Relaxed crystal structures

Nb5Pd4P4 (I4/m), relaxed in PBE:
{"group": "I4/m", "cell": {"a": 10.43, "c": 3.635}, "sites": [["Nb", "2a", 0, 0, 0], ["Nb", "8h", 0.3126, 0.3779, 0], ["Pd", "8h", 0.116, 0.5957, 0], ["P", "8h", 0.0588, 0.2427, 0]]}

Nb4NiP (P4/mcc), relaxed in PBE:
{"group": "P4/mcc", "cell": {"a": 6.153, "c": 4.993}, "sites": [["Nb", "8m", 0.1632, 0.6606, 0], ["Ni", "2a", 0, 0, 0.25], ["P", "2c", 0.5, 0.5, 0.25]]}

Mo5B2P (I4/mcm), relaxed in PBE:
{"group": "I4/mcm", "cell": {"a": 5.989, "c": 11.14}, "sites": [["Mo", "4c", 0, 0, 0], ["Mo", "16l", 0.166, 0.666, 0.1401], ["P", "4a", 0, 0, 0.25], ["B", "8h", 0.6185, 0.1185, 0]]}

V6SiP (Pm-3), relaxed in PBE:
{"group": "Pm-3", "cell": {"a": 4.662}, "sites": [["V", "6f", 0.2539, 0, 0.5], ["Si", "1a", 0, 0, 0], ["P", "1b", 0.5, 0.5, 0.5]]}

V6GaP (Pm-3), relaxed in PBE:
{"group": "Pm-3", "cell": {"a": 4.705}, "sites": [["V", "6f", 0.2594, 0, 0.5], ["Ga", "1a", 0, 0, 0], ["P", "1b", 0.5, 0.5, 0.5]]}

V6ZnP (Pm-3), relaxed in PBE:
{"group": "Pm-3", "cell": {"a": 4.699}, "sites": [["V", "6f", 0.2592, 0, 0.5], ["Zn", "1a", 0, 0, 0], ["P", "1b", 0.5, 0.5, 0.5]]}

V6AlP (Pm-3), relaxed in PBE:
{"group": "Pm-3", "cell": {"a": 4.714}, "sites": [["V", "6f", 0.2589, 0, 0.5], ["Al", "1a", 0, 0, 0], ["P", "1b", 0.5, 0.5, 0.5]]}

V6AlP (F4132), relaxed in PBE:
{"group": "F4_132", "cell": {"a": 9.436}, "sites": [["V", "48g", 0.125, 0.0067, 0.2433], ["P", "8a", 0, 0, 0], ["Al", "8b", 0.5, 0.5, 0.5]]}

V6BeP (Pm-3), relaxed in PBE:
{"group": "Pm-3", "cell": {"a": 4.624}, "sites": [["V", "6f", 0.2528, 0, 0.5], ["Be", "1a", 0, 0, 0], ["P", "1b", 0.5, 0.5, 0.5]]}
